Relaxed surfaces of Zr4N (Cmce)

Miller indices refer to the conventional cell with roughly a = 6.5 Å, b = 11.5 Å, c = 5.3 Å. A slab's termination, or an adsorbate's site, needn't be the most stable one. Unless it was free, the lattice is the bulk crystal's, which may come from another functional.

A (010) slab (4 N and 16 Zr atoms), relaxed in RPBE:
20
Lattice="5.2918 0 0 0 6.5079 0 0 0 24.6032" pbc="T T F"
Zr 1.217 0 7.591
Zr 1.429 3.254 7.591
Zr 3.969 1.627 8.6
Zr 3.969 4.881 8.6
N 0.013 0 9.405
N 2.633 3.254 9.405
Zr 1.323 1.627 10.276
Zr 1.323 4.881 10.276
Zr 4.071 0 11.335
Zr 3.867 3.254 11.335
Zr 1.425 0 13.268
Zr 1.221 3.254 13.268
Zr 3.969 1.627 14.327
Zr 3.969 4.881 14.327
N 2.659 0 15.198
N 5.279 3.254 15.198
Zr 1.323 1.627 16.003
Zr 1.323 4.881 16.003
Zr 3.862 0 17.012
Zr 4.075 3.254 17.012

A (010) slab with H added as an adsorbate (1 H, 8 N and 32 Zr atoms), relaxed in RPBE with the first 20 atoms held:
41
Lattice="5.2918 6.5079 0 -5.2918 6.5079 0 0 0 24.6032" pbc="T T F"
Zr 1.429 3.254 6.341
Zr -4.075 6.508 6.341
Zr 1.217 6.508 6.341
Zr 1.429 9.762 6.341
Zr -1.323 1.627 7.35
Zr -1.323 4.881 7.35
Zr 3.969 4.881 7.35
Zr -1.323 8.135 7.35
N 2.633 3.254 8.155
N -5.279 6.508 8.155
N 0.013 6.508 8.155
N 2.633 9.762 8.155
Zr 1.323 1.627 9.026
Zr -3.969 4.881 9.026
Zr 1.323 4.881 9.026
Zr 1.323 8.135 9.026
Zr -1.425 3.254 10.085
Zr -1.221 6.508 10.085
Zr 4.071 6.508 10.085
Zr -1.425 9.762 10.085
Zr 1.223 3.261 12.009
Zr -3.868 6.513 12.009
Zr 1.425 6.52 12.03
Zr 1.217 9.767 12.014
Zr -1.315 1.642 13.09
Zr -1.321 4.885 13.065
Zr 3.963 4.887 13.058
Zr -1.308 8.134 13.074
N -0.002 3.281 13.937
N -2.634 6.509 13.94
N 2.657 6.514 13.959
N -0.023 9.761 13.957
Zr -3.952 8.154 14.726
Zr 1.319 11.391 14.736
Zr 1.339 4.872 14.8
Zr 1.331 8.143 14.754
Zr -1.285 9.822 15.736
Zr -1.198 3.279 15.765
Zr -1.438 6.497 15.756
Zr 3.896 6.52 15.752
H 2.751 4.911 16.442

A (010) slab with H added as an adsorbate (1 H, 8 N and 32 Zr atoms), relaxed in RPBE with the first 20 atoms held:
41
Lattice="5.2918 6.5079 0 -5.2918 6.5079 0 0 0 24.6032" pbc="T T F"
Zr 1.429 3.254 6.341
Zr -4.075 6.508 6.341
Zr 1.217 6.508 6.341
Zr 1.429 9.762 6.341
Zr -1.323 1.627 7.35
Zr -1.323 4.881 7.35
Zr 3.969 4.881 7.35
Zr -1.323 8.135 7.35
N 2.633 3.254 8.155
N -5.279 6.508 8.155
N 0.013 6.508 8.155
N 2.633 9.762 8.155
Zr 1.323 1.627 9.026
Zr -3.969 4.881 9.026
Zr 1.323 4.881 9.026
Zr 1.323 8.135 9.026
Zr -1.425 3.254 10.085
Zr -1.221 6.508 10.085
Zr 4.071 6.508 10.085
Zr -1.425 9.762 10.085
Zr 1.217 3.258 12.018
Zr -3.867 6.504 12.01
Zr 1.429 6.503 12.018
Zr 1.221 9.766 12.01
Zr -1.323 1.627 13.08
Zr -1.319 4.878 13.095
Zr 3.964 4.883 13.095
Zr -1.323 8.135 13.063
N -2.63 6.505 13.939
N -0.016 9.764 13.939
N -0.015 3.262 13.972
N 2.661 6.5 13.972
Zr -3.969 4.881 14.727
Zr -3.959 8.131 14.721
Zr 1.313 8.139 14.721
Zr 1.323 4.881 14.758
Zr -1.223 3.167 15.81
Zr -1.43 6.547 15.76
Zr 3.869 6.595 15.81
Zr -1.215 9.723 15.76
H -1.323 1.627 17.159

A (010) slab with H added as an adsorbate (1 H, 8 N and 32 Zr atoms), relaxed in RPBE with the first 20 atoms held:
41
Lattice="5.2918 6.5079 0 -5.2918 6.5079 0 0 0 24.6032" pbc="T T F"
Zr 1.429 3.254 6.341
Zr -4.075 6.508 6.341
Zr 1.217 6.508 6.341
Zr 1.429 9.762 6.341
Zr -1.323 1.627 7.35
Zr -1.323 4.881 7.35
Zr 3.969 4.881 7.35
Zr -1.323 8.135 7.35
N 2.633 3.254 8.155
N -5.279 6.508 8.155
N 0.013 6.508 8.155
N 2.633 9.762 8.155
Zr 1.323 1.627 9.026
Zr -3.969 4.881 9.026
Zr 1.323 4.881 9.026
Zr 1.323 8.135 9.026
Zr -1.425 3.254 10.085
Zr -1.221 6.508 10.085
Zr 4.071 6.508 10.085
Zr -1.425 9.762 10.085
Zr 1.231 3.253 12.02
Zr -3.88 6.508 12.011
Zr 1.414 6.508 12.021
Zr 1.231 9.762 12.02
Zr -1.311 1.618 13.069
Zr -1.325 4.871 13.075
Zr -1.325 8.145 13.075
Zr -1.311 11.398 13.069
N -2.619 6.508 13.887
N 2.65 6.508 13.936
N 0.001 3.238 13.951
N 0.001 9.778 13.951
Zr -3.99 4.918 14.792
Zr 1.329 4.863 14.752
Zr -3.99 8.097 14.792
Zr 1.329 8.152 14.752
Zr -1.238 3.262 15.742
Zr -1.46 6.508 15.738
Zr -1.238 9.754 15.742
Zr 3.782 6.508 15.779
H -3.535 6.508 16.232

A (010) slab with OH added as an adsorbate (1 H, 8 N, 1 O and 32 Zr atoms), relaxed in RPBE with the first 20 atoms held:
42
Lattice="5.2918 6.5079 0 -5.2918 6.5079 0 0 0 24.6032" pbc="T T F"
Zr 1.429 3.254 6.341
Zr -4.075 6.508 6.341
Zr 1.217 6.508 6.341
Zr 1.429 9.762 6.341
Zr -1.323 1.627 7.35
Zr -1.323 4.881 7.35
Zr 3.969 4.881 7.35
Zr -1.323 8.135 7.35
N 2.633 3.254 8.155
N -5.279 6.508 8.155
N 0.013 6.508 8.155
N 2.633 9.762 8.155
Zr 1.323 1.627 9.026
Zr -3.969 4.881 9.026
Zr 1.323 4.881 9.026
Zr 1.323 8.135 9.026
Zr -1.425 3.254 10.085
Zr -1.221 6.508 10.085
Zr 4.071 6.508 10.085
Zr -1.425 9.762 10.085
Zr 1.214 3.244 12.01
Zr -3.865 6.493 12.015
Zr 1.426 6.498 12.012
Zr 1.214 9.753 12.017
Zr -1.314 4.884 13.097
Zr -1.336 8.139 13.097
Zr 3.954 8.136 13.062
Zr -1.302 11.389 13.094
N -0.022 3.252 13.939
N 2.664 6.49 13.94
N -2.628 6.49 13.972
N -0.019 9.765 13.979
Zr 1.295 1.613 14.694
Zr 1.341 4.858 14.739
Zr 1.321 8.115 14.704
Zr -3.951 4.865 14.764
Zr -1.207 3.219 15.763
Zr 3.857 6.526 15.759
Zr -1.435 6.561 15.828
Zr -1.22 9.693 15.832
O -1.522 8.137 17.372
H -2.348 8.186 17.887

A (010) slab with N added as an adsorbate (9 N and 32 Zr atoms), relaxed in RPBE with the first 20 atoms held:
41
Lattice="5.2918 6.5079 0 -5.2918 6.5079 0 0 0 24.6032" pbc="T T F"
Zr 1.429 3.254 6.341
Zr -4.075 6.508 6.341
Zr 1.217 6.508 6.341
Zr 1.429 9.762 6.341
Zr -1.323 1.627 7.35
Zr -1.323 4.881 7.35
Zr 3.969 4.881 7.35
Zr -1.323 8.135 7.35
N 2.633 3.254 8.155
N -5.279 6.508 8.155
N 0.013 6.508 8.155
N 2.633 9.762 8.155
Zr 1.323 1.627 9.026
Zr -3.969 4.881 9.026
Zr 1.323 4.881 9.026
Zr 1.323 8.135 9.026
Zr -1.425 3.254 10.085
Zr -1.221 6.508 10.085
Zr 4.071 6.508 10.085
Zr -1.425 9.762 10.085
Zr 1.233 3.252 12.034
Zr -3.874 6.508 12.009
Zr 1.436 6.505 12.031
Zr 1.245 9.745 12.006
Zr -1.301 11.372 13.019
Zr -1.307 1.616 13.104
Zr -1.297 4.884 13.064
Zr -1.314 8.135 13.073
N -2.626 6.502 13.922
N 0.003 3.273 13.956
N 2.672 6.479 13.984
N -0.012 9.751 13.958
Zr -3.943 8.143 14.703
Zr 1.311 8.14 14.737
Zr 1.313 11.386 14.717
Zr 1.349 4.875 14.917
Zr -1.263 3.308 15.753
Zr -1.443 6.428 15.752
Zr 3.879 6.481 15.802
Zr -1.24 9.751 15.857
N 2.907 4.815 16.429

A (010) slab with S added as an adsorbate (8 N, 1 S and 32 Zr atoms), relaxed in RPBE with the first 20 atoms held:
41
Lattice="5.2918 6.5079 0 -5.2918 6.5079 0 0 0 24.6032" pbc="T T F"
Zr 1.429 3.254 6.341
Zr -4.075 6.508 6.341
Zr 1.217 6.508 6.341
Zr 1.429 9.762 6.341
Zr -1.323 1.627 7.35
Zr -1.323 4.881 7.35
Zr 3.969 4.881 7.35
Zr -1.323 8.135 7.35
N 2.633 3.254 8.155
N -5.279 6.508 8.155
N 0.013 6.508 8.155
N 2.633 9.762 8.155
Zr 1.323 1.627 9.026
Zr -3.969 4.881 9.026
Zr 1.323 4.881 9.026
Zr 1.323 8.135 9.026
Zr -1.425 3.254 10.085
Zr -1.221 6.508 10.085
Zr 4.071 6.508 10.085
Zr -1.425 9.762 10.085
Zr 1.215 3.272 12
Zr -3.901 6.508 12.042
Zr 1.438 6.508 12.029
Zr 1.215 9.744 12
Zr -1.33 1.643 13.076
Zr -1.316 4.892 13.077
Zr -1.316 8.124 13.077
Zr -1.33 11.373 13.076
N -0.001 3.279 13.945
N -2.632 6.508 13.924
N -0.001 9.737 13.945
N 2.684 6.508 13.973
Zr 1.328 1.685 14.745
Zr 1.328 11.33 14.745
Zr 1.331 4.897 14.765
Zr 1.331 8.119 14.765
Zr -1.252 3.279 15.74
Zr -1.252 9.737 15.74
Zr -1.532 6.508 15.803
Zr 3.976 6.508 15.752
S -4.086 6.508 16.772

A (010) slab with S added as an adsorbate (8 N, 1 S and 32 Zr atoms), relaxed in RPBE with the first 20 atoms held:
41
Lattice="5.2918 6.5079 0 -5.2918 6.5079 0 0 0 24.6032" pbc="T T F"
Zr 1.429 3.254 6.341
Zr -4.075 6.508 6.341
Zr 1.217 6.508 6.341
Zr 1.429 9.762 6.341
Zr -1.323 1.627 7.35
Zr -1.323 4.881 7.35
Zr 3.969 4.881 7.35
Zr -1.323 8.135 7.35
N 2.633 3.254 8.155
N -5.279 6.508 8.155
N 0.013 6.508 8.155
N 2.633 9.762 8.155
Zr 1.323 1.627 9.026
Zr -3.969 4.881 9.026
Zr 1.323 4.881 9.026
Zr 1.323 8.135 9.026
Zr -1.425 3.254 10.085
Zr -1.221 6.508 10.085
Zr 4.071 6.508 10.085
Zr -1.425 9.762 10.085
Zr 1.216 3.239 12.04
Zr -3.87 6.501 12.007
Zr 1.426 6.496 12.011
Zr 1.23 9.756 12.006
Zr -1.296 4.897 13.096
Zr -1.352 8.142 13.066
Zr 3.952 8.126 13.111
Zr -1.322 11.382 13.063
N 2.647 6.464 13.942
N -0.015 9.752 13.92
N -0.007 3.246 13.989
N -2.629 6.504 13.957
Zr -3.975 8.115 14.742
Zr 1.282 8.098 14.7
Zr 1.332 11.375 14.714
Zr 1.324 4.88 14.854
Zr -1.26 3.231 15.785
Zr -1.37 6.491 15.792
Zr 3.877 6.468 15.759
Zr -1.189 9.77 15.757
S -0.108 4.855 17.274

A (010) slab with O added as an adsorbate (8 N, 1 O and 32 Zr atoms), relaxed in RPBE with the first 20 atoms held:
41
Lattice="5.2918 6.5079 0 -5.2918 6.5079 0 0 0 24.6032" pbc="T T F"
Zr 1.429 3.254 6.341
Zr -4.075 6.508 6.341
Zr 1.217 6.508 6.341
Zr 1.429 9.762 6.341
Zr -1.323 1.627 7.35
Zr -1.323 4.881 7.35
Zr 3.969 4.881 7.35
Zr -1.323 8.135 7.35
N 2.633 3.254 8.155
N -5.279 6.508 8.155
N 0.013 6.508 8.155
N 2.633 9.762 8.155
Zr 1.323 1.627 9.026
Zr -3.969 4.881 9.026
Zr 1.323 4.881 9.026
Zr 1.323 8.135 9.026
Zr -1.425 3.254 10.085
Zr -1.221 6.508 10.085
Zr 4.071 6.508 10.085
Zr -1.425 9.762 10.085
Zr 1.231 3.248 12.004
Zr -3.866 6.511 12.045
Zr 1.418 6.512 12.002
Zr 1.22 9.774 12.027
Zr -1.305 1.62 13.061
Zr -1.339 4.867 13.058
Zr 3.977 4.891 13.068
Zr -1.315 8.141 13.119
N -0.017 3.249 13.944
N 2.658 6.513 13.922
N -2.641 6.501 13.977
N 0 9.805 13.952
Zr 1.311 1.629 14.749
Zr 1.309 4.887 14.709
Zr 1.347 8.159 14.705
Zr -3.947 4.862 14.912
Zr -1.319 3.323 15.764
Zr -1.423 6.471 15.784
Zr 3.842 6.488 15.756
Zr -1.243 9.813 15.761
O -2.354 4.882 16.645

A (010) slab with O added as an adsorbate (8 N, 1 O and 32 Zr atoms), relaxed in RPBE with the first 20 atoms held:
41
Lattice="5.2918 6.5079 0 -5.2918 6.5079 0 0 0 24.6032" pbc="T T F"
Zr 1.429 3.254 6.341
Zr -4.075 6.508 6.341
Zr 1.217 6.508 6.341
Zr 1.429 9.762 6.341
Zr -1.323 1.627 7.35
Zr -1.323 4.881 7.35
Zr 3.969 4.881 7.35
Zr -1.323 8.135 7.35
N 2.633 3.254 8.155
N -5.279 6.508 8.155
N 0.013 6.508 8.155
N 2.633 9.762 8.155
Zr 1.323 1.627 9.026
Zr -3.969 4.881 9.026
Zr 1.323 4.881 9.026
Zr 1.323 8.135 9.026
Zr -1.425 3.254 10.085
Zr -1.221 6.508 10.085
Zr 4.071 6.508 10.085
Zr -1.425 9.762 10.085
Zr 1.215 3.25 12.005
Zr -3.859 6.501 12.016
Zr 1.431 6.512 12.005
Zr 1.213 9.769 12.016
Zr -1.323 1.627 13.046
Zr -1.336 4.873 13.112
Zr -1.323 8.135 13.106
Zr -1.31 11.396 13.112
N -0.021 3.252 13.932
N 2.666 6.51 13.932
N -2.627 6.494 13.988
N -0.019 9.776 13.988
Zr 1.309 1.632 14.694
Zr 1.323 4.881 14.718
Zr 1.337 8.13 14.694
Zr -3.969 4.881 14.756
Zr -1.197 3.192 15.765
Zr 3.843 6.57 15.765
Zr -1.377 6.584 15.854
Zr -1.269 9.685 15.854
O -1.323 8.135 17.11

A (111) slab (6 N and 24 Zr atoms), relaxed in r2SCAN with the first 10 atoms held:
30
Lattice="6.59 0 0 3.1712 7.7072 0 0 0 25.2871" pbc="T T F"
Zr 1.899 1.432 11.344
Zr 5.088 1.547 11.38
N 3.419 3.06 11.624
N 5.004 6.913 11.624
Zr 8.34 4.572 11.867
Zr 4.938 4.688 11.903
Zr 6.673 7.052 13.149
Zr 3.485 7.08 13.267
Zr 3.353 2.629 13.825
Zr 6.754 2.656 13.943
Zr 5.208 5.435 7.571
Zr 8.208 5.759 7.7
N 6.637 7.241 7.708
Zr 4.93 1.217 8.027
N 5.069 3.374 7.952
Zr 1.827 0.915 8.117
Zr 3.441 3.464 9.409
Zr 6.723 3.47 9.355
Zr 3.389 6.776 10.009
Zr 6.539 6.764 10.022
Zr 8.47 5.068 15.145
Zr 5.083 5.088 15.278
N 3.423 6.678 15.406
N 1.823 2.825 15.489
Zr 5.168 0.525 15.693
Zr 1.802 0.57 15.745
Zr 3.418 3.031 16.959
Zr 6.88 3.063 16.996
Zr 3.372 6.329 17.491
Zr 6.768 6.351 17.497

A (221) slab (10 N and 40 Zr atoms), relaxed in r2SCAN with the first 20 atoms held:
50
Lattice="6.59 0 0 3.1712 11.9325 0 0 0 26.4345" pbc="T T F"
N 5.004 10.261 11.485
Zr 3.353 2.277 12.466
Zr 8.34 8.123 12.47
Zr 4.938 8.244 12.466
Zr 6.754 2.342 12.569
N 3.419 6.613 12.727
Zr 6.673 10.884 12.884
Zr 1.899 4.982 12.987
Zr 5.088 5.102 12.984
Zr 3.485 10.948 12.987
N 1.833 2.964 13.968
Zr 1.767 0.947 14.949
Zr 3.353 6.914 14.949
Zr 5.168 0.826 14.953
Zr 6.754 6.978 15.052
N 3.419 11.249 15.21
Zr 3.502 3.587 15.368
Zr 6.904 3.652 15.47
Zr 8.489 9.618 15.47
Zr 5.088 9.739 15.467
Zr 6.57 4.966 7.641
Zr 5.003 10.838 7.629
Zr 3.413 4.986 7.689
N 6.617 9.321 7.658
Zr 8.173 10.905 7.716
Zr 3.501 1.679 8.064
Zr 6.707 1.661 8.057
Zr 5.123 7.68 8.051
Zr 8.188 7.751 8.064
N 5.017 5.646 9.013
Zr 1.762 3.506 9.918
Zr 4.952 3.609 10.015
Zr 3.343 9.628 10.042
Zr 6.536 9.559 10.021
N 3.428 1.965 10.247
Zr 6.676 6.278 10.404
Zr 1.893 0.342 10.477
Zr 5.105 0.467 10.509
Zr 3.486 6.33 10.501
N 8.434 7.604 16.448
Zr 5.269 5.575 17.35
Zr 1.773 5.579 17.384
Zr 3.45 11.488 17.438
Zr 6.703 11.473 17.443
Zr 1.856 2.446 17.785
N 6.882 3.978 17.838
Zr 3.504 8.253 17.759
Zr 6.877 8.269 17.83
Zr 5.27 2.494 17.896
N 5.168 0.504 18.108

A (131) slab (8 N and 32 Zr atoms), relaxed in r2SCAN:
40
Lattice="8.3341 0 0 0.8115 8.3923 0 0 0 24.9512" pbc="T T F"
Zr 3.351 0.561 7.825
Zr 5.106 3.364 7.769
Zr 1.225 7.449 7.769
Zr 7.893 4.812 7.869
N 5.781 5.349 8.265
N 1.624 5.409 8.268
Zr 3.732 6.026 8.828
Zr 2.184 3.327 9.027
Zr 6.62 7.314 8.986
Zr 7.403 1.894 9.059
Zr 1.686 0.424 10.357
Zr 6.183 4.496 10.402
Zr 0.838 5.998 10.406
Zr 4.559 1.809 10.477
N 2.5 2.441 11.081
N 6.662 2.437 11.107
Zr 0.436 3.042 11.64
Zr 3.269 4.453 11.781
Zr 4.942 7.282 11.793
Zr 7.115 0.377 11.863
Zr 2.916 1.532 13.088
Zr 5.9 3.019 13.158
Zr 7.573 5.848 13.17
Zr 2.072 7.259 13.312
N 4.18 7.864 13.845
N 8.342 7.86 13.87
Zr 5.471 0.1 14.475
Zr 1.67 4.304 14.545
Zr 4.659 5.806 14.549
Zr 8.344 1.486 14.595
Zr 2.628 0.015 15.892
Zr 8.657 6.974 15.924
Zr 4.221 2.987 15.965
Zr 7.109 4.275 16.123
N 0.884 4.893 16.684
N 5.061 4.953 16.686
Zr 6.679 1.348 17.127
Zr 2.949 5.49 17.083
Zr 1.282 2.852 17.183
Zr 5.735 6.937 17.182

A (332) slab (14 N and 56 Zr atoms), relaxed in r2SCAN with the first 30 atoms held:
70
Lattice="6.59 0 0 -0.2476 19.3883 0 0 0 25.0556" pbc="T T F"
N 3.419 1.006 10.618
Zr 1.75 2.537 10.557
Zr 4.938 2.657 10.569
Zr 1.652 18.743 10.667
Zr 4.84 18.864 10.679
Zr 0.083 5.222 11.322
Zr -0.066 8.574 11.333
Zr 3.485 5.272 11.431
Zr 3.335 8.624 11.443
N 1.586 16.617 11.382
N 0 12.84 12.146
Zr 4.921 14.371 12.085
Zr 1.519 14.491 12.097
Zr 5.071 11.189 12.195
Zr 1.669 11.31 12.208
Zr 3.255 17.056 12.85
Zr 3.353 1.02 12.861
N 5.004 9.063 12.91
Zr 0.164 1.07 12.971
Zr 0.066 17.106 12.96
Zr 1.75 6.817 13.613
Zr 4.938 6.937 13.625
Zr 1.899 3.635 13.724
Zr 5.088 3.755 13.736
N 3.419 5.286 13.674
N 1.833 1.509 14.439
Zr 0.083 9.502 14.378
Zr -0.066 12.854 14.389
Zr 3.485 9.552 14.488
Zr 3.335 12.905 14.499
N 3.224 16.142 7.509
Zr 1.594 17.621 7.634
Zr 1.758 14.359 7.702
Zr 4.785 17.735 7.73
Zr 4.768 14.671 7.768
Zr 0.125 0.949 8.405
Zr 3.455 0.989 8.419
Zr -0.027 4.301 8.411
Zr 3.378 4.318 8.472
N 1.635 12.417 8.48
N -0.005 8.634 8.974
Zr 1.474 10.311 8.987
Zr 5.115 6.925 9.172
Zr 1.6 7.017 9.214
Zr 4.956 10.095 9.151
Zr 3.281 12.787 9.848
Zr -0.053 16.142 9.849
N 5.01 4.793 9.864
Zr 0.01 12.79 9.898
Zr 3.112 16.117 9.864
N 0.007 17.128 15.122
Zr 1.579 18.729 15.103
Zr 4.94 18.722 15.089
Zr 5.04 15.517 15.174
Zr 1.657 15.54 15.302
Zr 3.496 1.939 15.834
Zr 0.298 1.924 15.923
Zr 0.101 5.218 15.94
Zr 3.448 5.232 15.916
N 4.999 13.396 15.943
Zr 5.024 8.093 16.642
Zr 1.841 11.248 16.587
N 1.75 6.108 16.666
Zr 1.854 8.111 16.74
Zr 4.925 11.277 16.656
N 3.459 9.605 16.884
Zr -0.039 17.232 17.227
Zr 3.349 17.26 17.221
Zr 0.008 13.933 17.343
Zr 3.458 13.965 17.384

A (001) slab (6 N and 24 Zr atoms), relaxed in r2SCAN with the first 10 atoms held:
30
Lattice="6.465 0 0 3.2325 5.7427 0 0 0 29.5682" pbc="T T F"
Zr 3.233 1.915 12.759
Zr 4.849 4.909 12.864
Zr 8.081 4.909 12.864
Zr 6.465 1.915 12.969
N 0 0 14.179
Zr 3.233 3.827 15.389
Zr 1.616 0.834 15.494
Zr 4.849 0.834 15.494
Zr 6.465 3.827 15.599
N 3.233 0 16.809
Zr 6.465 1.893 7.732
Zr 4.811 4.903 7.66
Zr 8.119 4.903 7.66
Zr 3.233 1.982 7.754
N 6.465 0.04 8.946
Zr 3.233 3.863 10.118
Zr 1.617 0.858 10.235
Zr 4.848 0.858 10.235
Zr 6.465 3.876 10.21
N 6.465 5.741 11.548
Zr 3.233 1.875 18.106
Zr 4.857 4.897 18.109
Zr 8.073 4.897 18.109
Zr 6.465 1.888 18.27
N 3.233 5.712 19.405
Zr 3.233 3.823 20.516
Zr 1.598 0.747 20.814
Zr 4.867 0.747 20.814
Zr 6.465 3.812 20.829
N 6.465 5.648 21.704

A (021) slab (6 N and 24 Zr atoms), relaxed in r2SCAN with the first 10 atoms held:
30
Lattice="6.465 0 0 3.2325 7.7871 0 0 0 25.5044" pbc="T T F"
Zr 6.465 2.688 11.379
Zr 3.233 2.546 11.533
N 6.465 4.918 11.78
Zr 3.233 7.289 12.026
Zr 6.465 7.148 12.181
Zr 4.849 4.645 13.313
Zr 8.081 4.645 13.313
N 3.233 3.142 13.719
Zr 1.616 1.639 14.126
Zr 4.849 1.639 14.126
Zr 6.465 6.482 7.556
Zr 3.233 6.1 7.836
N 3.233 0.716 8.023
Zr 3.233 2.845 8.226
Zr 6.465 3.22 8.295
Zr 1.579 0.496 9.431
Zr 4.886 0.496 9.431
N 3.233 6.698 9.878
Zr 4.88 5.18 10.237
Zr 8.05 5.18 10.237
Zr 6.465 6.801 15.347
Zr 3.233 6.885 15.316
N 6.465 1.351 15.686
Zr 3.233 3.702 15.895
Zr 6.465 3.638 16.019
Zr 1.608 1.051 17.152
Zr 4.857 1.051 17.152
Zr 4.916 5.83 17.748
Zr 8.014 5.83 17.748
N 6.465 7.408 17.658

A (121) slab (14 N and 56 Zr atoms), relaxed in r2SCAN:
70
Lattice="8.3341 0 0 -1.6961 14.0888 0 0 0 25.9436" pbc="T T F"
Zr 4.58 12.404 7.641
Zr 1.201 5.233 7.703
Zr 1.813 10.87 7.82
Zr 6.748 3.676 7.932
N 2.396 12.946 7.951
N 6.584 12.768 8.122
Zr 0.284 13.483 8.4
Zr 4.898 0.84 8.549
Zr 0.168 7.965 8.485
Zr 5.591 6.501 8.56
Zr -1.196 10.936 9.141
Zr 3.843 3.97 9.166
Zr 0.938 2.574 9.334
Zr 4.092 9.602 9.412
N 1.731 4.628 9.659
N 5.921 4.662 9.667
Zr 5.898 13.912 9.894
Zr 2.576 6.741 9.97
Zr 2.895 12.396 10.204
Zr -0.338 5.338 10.269
Zr 6.267 2.776 10.829
Zr 1.254 9.791 10.802
Zr 6.699 8.382 10.953
Zr 3.25 1.258 11.073
N -0.822 10.481 11.313
N 3.342 10.526 11.32
Zr 5.093 5.64 11.522
Zr -0.089 12.594 11.626
Zr 2.183 4.145 11.792
Zr 5.435 11.181 11.774
Zr 0.454 1.637 12.461
Zr 3.776 8.663 12.493
Zr 5.944 0.163 12.615
Zr 0.849 7.137 12.737
N 2.544 2.274 12.972
N 6.711 2.274 12.972
Zr 2.543 11.5 13.206
Zr 7.478 4.385 13.329
Zr 4.635 2.911 13.483
Zr -0.384 9.975 13.45
Zr 2.905 0.404 14.152
Zr 6.292 7.456 14.169
Zr 3.481 6.044 14.318
Zr 6.634 12.998 14.422
N 0.05 8.112 14.623
N 4.214 8.157 14.631
Zr 1.838 3.29 14.87
Zr 5.027 10.255 14.991
Zr 7.156 1.773 15.115
Zr 2.138 8.847 15.142
Zr 0.497 6.242 15.74
Zr 3.73 13.299 15.675
Zr 5.828 4.725 16.049
Zr 0.816 11.897 15.974
N 1.661 14.009 16.284
N 5.805 13.976 16.276
Zr -0.699 9.036 16.532
Zr 4.15 1.975 16.61
Zr 1.246 0.579 16.778
Zr 4.589 7.702 16.803
Zr 0.191 3.709 17.394
Zr 6.135 12.136 17.383
Zr 3.109 5.155 17.543
Zr 3.225 10.672 17.458
N 5.142 5.869 17.822
Zr 6.674 0.873 18.011
N 0.996 5.692 17.992
Zr 1.579 7.768 18.124
Zr 2.192 13.404 18.241
Zr 7.146 6.234 18.303

A (241) slab (12 N and 48 Zr atoms), relaxed in r2SCAN with the first 24 atoms held:
60
Lattice="8.4314 0 0 -4.0828 11.6521 0 0 0 26.8" pbc="T T F"
Zr 2.821 4.455 11.271
Zr 0.649 10.424 11.35
N -1.01 6.768 11.475
Zr 5.764 3.112 11.6
Zr 3.591 9.081 11.68
Zr 7.455 0.529 12.389
Zr 5.414 6.355 12.389
N -0.609 2.741 12.469
Zr -0.241 4.953 12.549
Zr -2.283 10.78 12.549
Zr 1.451 2.37 13.337
Zr -0.46 8.053 13.258
N 4.141 10.366 13.463
Zr 2.483 6.71 13.588
Zr 4.393 1.028 13.667
Zr 4.175 4.127 14.376
Zr 2.133 9.953 14.376
Zr 6.951 2.726 14.537
N 4.542 6.339 14.456
Zr 4.909 8.552 14.537
Zr 0.342 -0.001 15.246
Zr -1.83 5.969 15.325
N 4.943 2.312 15.45
Zr -0.798 10.308 15.575
Zr 1.572 1.872 7.903
Zr -0.109 7.607 7.889
N 1.962 7.226 8.425
Zr 1.607 5.062 8.481
Zr -0.7 10.864 8.459
Zr 4.253 3.558 8.678
Zr 2.305 9.378 8.786
N 1.191 11.053 9.116
Zr 6.345 1.111 9.282
Zr 3.954 6.74 9.375
N 2.232 3.187 9.474
Zr -1.458 5.467 9.705
Zr -3.487 11.283 9.667
Zr -1.818 8.54 10.384
N -1.419 10.802 10.446
Zr 0.24 2.803 10.454
Zr 2.995 1.422 10.633
Zr 1.039 7.16 10.644
Zr 1.119 4.584 15.666
Zr 2.905 1.906 16.28
Zr 0.877 7.689 16.307
Zr 5.72 0.512 16.539
Zr 3.708 6.321 16.509
N 1.246 9.938 16.476
Zr 5.383 3.592 17.228
Zr 3.269 9.465 17.298
N 1.69 5.869 17.422
Zr -2.212 8.141 17.532
Zr 0.009 2.266 17.55
Zr -2.395 11.269 18.136
Zr -0.347 5.518 18.238
Zr 2.316 3.977 18.436
Zr 0.292 9.811 18.44
N 2.025 1.755 18.478
Zr 4.077 1.411 19.047
Zr 2.22 7.176 19.022

A (331) slab (12 N and 48 Zr atoms), relaxed in r2SCAN with the first 22 atoms held:
60
Lattice="6.59 0 0 3.1712 16.7538 0 0 0 25.6114" pbc="T T F"
N 5.004 1.529 11.037
N 6.59 9.906 11.037
Zr 6.524 5.58 11.422
Zr 3.335 5.659 11.514
Zr 5.071 8.332 11.536
Zr 1.669 8.451 11.515
Zr 6.673 2.353 12.329
Zr 4.921 16.315 12.328
Zr 8.109 16.434 12.307
Zr 3.485 2.431 12.421
N 5.004 6.482 12.806
N 6.59 14.859 12.806
Zr 6.524 10.533 13.191
Zr 3.335 10.612 13.283
Zr 5.071 13.285 13.305
Zr 8.259 13.404 13.284
Zr 1.75 4.514 14.096
Zr 4.938 4.633 14.075
Zr 6.673 7.306 14.097
Zr 3.485 7.385 14.189
N 3.419 3.059 14.574
N 5.004 11.435 14.574
Zr 8.148 14.993 7.9
Zr 3.151 12.31 8.001
Zr 6.626 12.331 7.976
Zr 4.958 14.859 8.042
N 3.285 15.953 8.292
Zr 4.985 6.472 8.904
Zr 6.671 9.273 8.927
Zr 1.576 6.56 8.957
Zr 3.272 9.254 8.96
N 6.598 4.994 9.151
N 8.213 13.29 9.258
Zr 6.599 0.665 9.731
Zr 3.383 0.591 9.808
Zr 5.103 3.405 9.798
Zr 1.604 3.54 9.81
Zr 4.946 11.389 10.506
Zr 3.252 14.259 10.476
Zr 8.14 11.48 10.582
Zr 6.672 14.221 10.639
Zr 5.057 1.501 15.036
Zr 6.512 15.412 14.953
Zr 3.323 15.512 15.031
Zr 1.9 1.436 15.057
Zr 1.845 9.519 15.799
Zr 4.933 9.602 15.815
Zr 6.675 12.335 15.804
Zr 3.427 12.402 15.836
N 4.997 16.334 16.321
N 3.466 8.041 16.489
Zr 3.46 3.563 16.729
Zr 6.692 3.552 16.716
Zr 5.027 6.527 16.657
Zr 1.854 6.564 16.73
N 1.749 4.607 17.157
Zr 3.53 0.382 17.514
Zr 8.343 14.653 17.528
Zr 4.914 14.536 17.567
Zr 0.32 0.437 17.654
